Relaxed point defects in Nb2N3 (Pnma)

Each is one defect in a periodic cell, named by the atoms that it adds and removes. Nearby atoms may have rearranged, and its site needn't be the most stable one. Unless it was free, the lattice is the bulk crystal's, which may come from another functional.

Mg in place of one Nb atom (MgN48Nb31), relaxed in r2SCAN:
80
Lattice="0 5.9773 8.1263 0 5.9773 -8.1263 -8.2305 -5.9773 0" pbc="T T T"
N -1.015 5.155 -7.73
Mg -8.186 0.747 -6.603
N -5.836 0.747 -6.545
N -1.829 3.719 -5.663
Nb -3.94 3.717 -5.575
N -7.86 -0.762 -5.09
N -7.86 2.256 -5.09
N -5.114 2.228 -4.459
Nb -6.667 0.747 -4.13
Nb -1.598 2.242 -4.066
Nb -1.581 5.226 -4.091
Nb -6.625 3.73 -4.021
N -3.132 0.747 -3.665
N -3.121 3.729 -3.667
N -3.127 6.724 -3.659
N -0.369 3.725 -3.012
N -0.379 6.724 -3.048
Nb -4.294 5.204 -2.556
Nb -4.299 -0.768 -2.546
Nb -4.299 2.263 -2.546
N -6.399 5.231 -2.455
N -6.403 -0.732 -2.449
N -6.403 2.226 -2.449
N -2.274 2.242 -1.624
N -2.275 5.213 -1.646
N -2.275 8.236 -1.646
Nb -0.15 2.195 -1.48
Nb -0.159 5.25 -1.524
Nb -0.159 8.199 -1.524
N -4.51 -2.242 -1.024
N -4.483 0.747 -1.024
N -4.51 3.736 -1.024
N -4.48 6.724 -1.048
N -7.231 -2.242 -0.383
N -7.224 0.747 -0.392
N -7.231 3.736 -0.383
Nb -2.498 6.724 -0.072
Nb -5.703 -3.766 0.042
Nb -5.71 -0.751 0.037
Nb -2.487 0.747 0.005
Nb -5.71 2.245 0.037
Nb -2.529 3.734 -0.038
Nb -5.703 5.26 0.042
Nb -2.529 9.715 -0.038
N -1.015 2.316 0.396
N -0.996 5.23 0.387
N -0.996 8.219 0.387
N -3.751 -0.765 1.039
N -3.751 2.26 1.039
N -3.704 5.223 1.015
N -3.704 8.226 1.015
Nb -8.077 -2.244 1.536
Nb -8.066 0.747 1.513
Nb -8.077 3.738 1.536
N -5.956 -2.28 1.63
N -5.967 0.747 1.643
N -5.956 3.774 1.63
N -1.919 0.747 2.413
N -1.829 3.752 2.463
Nb -3.922 6.724 2.528
N -1.795 6.724 2.466
Nb -3.948 0.747 2.557
Nb -3.94 3.755 2.551
N -7.853 -0.754 3.035
N -7.853 2.248 3.035
N -5.109 -0.75 3.659
N -5.109 2.244 3.659
N -5.114 5.243 3.668
Nb -1.581 2.246 4.036
Nb -6.654 0.747 4.067
Nb -6.625 3.742 4.105
Nb -1.598 5.23 4.061
N -3.121 3.743 4.459
N -0.369 3.747 5.115
N -0.378 6.724 5.095
Nb -4.294 2.268 5.57
N -6.399 2.24 5.672
N -2.274 5.23 6.502
Nb -0.15 5.277 6.646
N -7.203 0.747 7.696
